Relaxed surfaces of FeIn3O6 (Ia-3)

Miller indices refer to the conventional cell with roughly a = 10.0 Å. A slab's termination, or an adsorbate's site, needn't be the most stable one. Unless it was free, the lattice is the bulk crystal's, which may come from another functional.

A (111) slab (16 Fe, 48 In and 96 O atoms), relaxed in r2SCAN+U:
160
Lattice="14.1233 0 0 7.0616 12.2311 0 0 0 25.018" pbc="T T F"
O 5.149 5.219 7.189
O 16.069 5.162 7.189
O 17.621 7.965 7.189
O 3.734 2.092 7.47
O 14.068 7.951 7.47
O 6.914 8.304 7.47
O 10.805 8.138 7.615
O 8.707 11.036 7.615
O 12.265 11.404 7.615
O 6.772 1.852 7.755
O 12.341 5.44 7.755
O 19.726 11.055 7.755
Fe 3.531 6.116 7.948
In 3.313 0.112 7.956
In 8.839 8.929 7.956
In 12.563 9.306 7.956
In 2.067 3.261 8.1
In 6.735 6.276 8.1
In 15.913 8.81 8.1
Fe 6.88 0.011 8.312
In 5.276 3.339 8.253
In 14.377 5.992 8.253
Fe 10.693 6.267 8.312
In 19.186 9.015 8.253
Fe 7.143 12.068 8.312
O 9.076 0.717 8.533
O 12.495 1.386 8.533
In 8.487 2.825 8.472
In 12.327 3.469 8.472
O 10.206 4.013 8.533
In 18.026 12.053 8.472
O 1.434 1.253 8.668
O 8.79 6.731 8.668
O 14.492 10.362 8.668
O 14.382 3.895 9.051
O 7.091 4.392 9.051
O 17.367 10.06 9.051
O 3.557 4.306 9.219
O 5.085 7.043 9.219
O 16.073 6.998 9.219
O 9.012 9.31 10.043
O 12.147 9.265 10.043
O 10.618 12.002 10.043
O 6.794 0.214 10.259
O 10.912 6.24 10.259
O 7.01 11.892 10.259
O 5.534 2.792 10.543
O 13.774 6.042 10.543
O 19.53 9.512 10.543
O 8.639 2.767 10.613
O 12.2 3.366 10.613
O 18 12.213 10.613
In 1.768 0.744 10.852
In 8.887 0.689 10.857
In 12.614 1.236 10.857
In 10.277 4.191 10.857
In 9.064 7.275 10.852
In 13.884 10.328 10.852
Fe 7 4.055 11.069
Fe 14.135 4.142 11.069
Fe 10.592 10.193 11.06
Fe 17.704 10.15 11.069
In 5.029 0.891 11.293
In 3.804 3.943 11.256
In 15.636 6.965 11.256
In 5.276 7.439 11.256
In 12.38 7.43 11.293
In 7.306 10.025 11.293
O 14.439 2.129 11.576
O 15.992 4.803 11.568
O 5.499 5.332 11.568
O 8.591 5.324 11.576
O 17.349 8.212 11.568
O 15.809 10.893 11.576
O 3.194 1.892 11.907
O 7.357 7.936 11.907
O 14.165 8.52 11.907
O 10.576 8.383 12.066
O 9.033 11.112 12.066
O 12.168 11.083 12.066
O 9.017 1.148 12.952
O 12.152 1.119 12.952
O 10.609 3.848 12.952
O 7.02 3.712 13.111
O 13.828 4.296 13.111
O 17.991 10.339 13.111
O 5.376 1.338 13.442
O 12.594 6.907 13.442
O 6.746 10.102 13.442
O 3.836 4.019 13.45
O 15.686 6.899 13.45
O 5.193 7.428 13.45
In 13.879 2.206 13.725
In 8.805 4.801 13.725
In 16.156 11.34 13.725
In 15.909 4.793 13.762
In 5.549 5.266 13.762
In 17.381 8.288 13.762
Fe 3.481 2.081 13.949
Fe 7.05 8.09 13.949
Fe 14.185 8.176 13.949
Fe 10.592 2.039 13.958
In 7.301 1.904 14.166
In 12.121 4.956 14.166
In 10.908 8.041 14.161
In 8.571 10.995 14.161
In 12.298 11.542 14.161
In 19.417 11.487 14.166
O 3.185 0.018 14.405
O 8.985 8.865 14.405
O 12.546 9.464 14.405
O 1.655 2.719 14.475
O 7.411 6.189 14.475
O 15.651 9.439 14.475
O 14.175 0.339 14.759
O 10.273 5.991 14.759
O 14.391 12.017 14.759
O 10.567 0.229 14.975
O 12.173 2.921 14.975
O 9.038 2.966 14.975
O 5.111 5.233 15.799
O 16.1 5.188 15.799
O 17.628 7.926 15.799
O 3.818 2.171 15.967
O 14.094 7.839 15.967
O 6.803 8.337 15.967
O 6.693 1.869 16.35
O 12.395 5.5 16.35
O 19.751 10.978 16.35
In 3.159 0.178 16.547
O 10.979 8.219 16.485
In 8.858 8.762 16.547
In 12.698 9.406 16.547
O 8.69 10.845 16.485
O 12.109 11.514 16.485
Fe 14.042 0.163 16.706
Fe 10.492 5.964 16.706
Fe 14.305 12.22 16.706
In 1.999 3.216 16.766
In 6.808 6.239 16.766
In 15.909 8.892 16.766
In 5.271 3.421 16.918
In 14.45 5.956 16.918
In 19.118 8.97 16.918
In 8.622 2.925 17.062
In 12.346 3.302 17.062
Fe 3.531 6.116 17.07
In 17.872 12.12 17.062
O 1.459 1.176 17.263
O 8.844 6.791 17.263
O 14.413 10.379 17.263
O 8.92 0.827 17.402
O 12.478 1.196 17.402
O 10.38 4.093 17.402
O 14.271 3.928 17.548
O 7.117 4.28 17.548
O 17.451 10.139 17.548
O 3.564 4.266 17.83
O 16.036 7.012 17.83
O 5.116 7.069 17.83
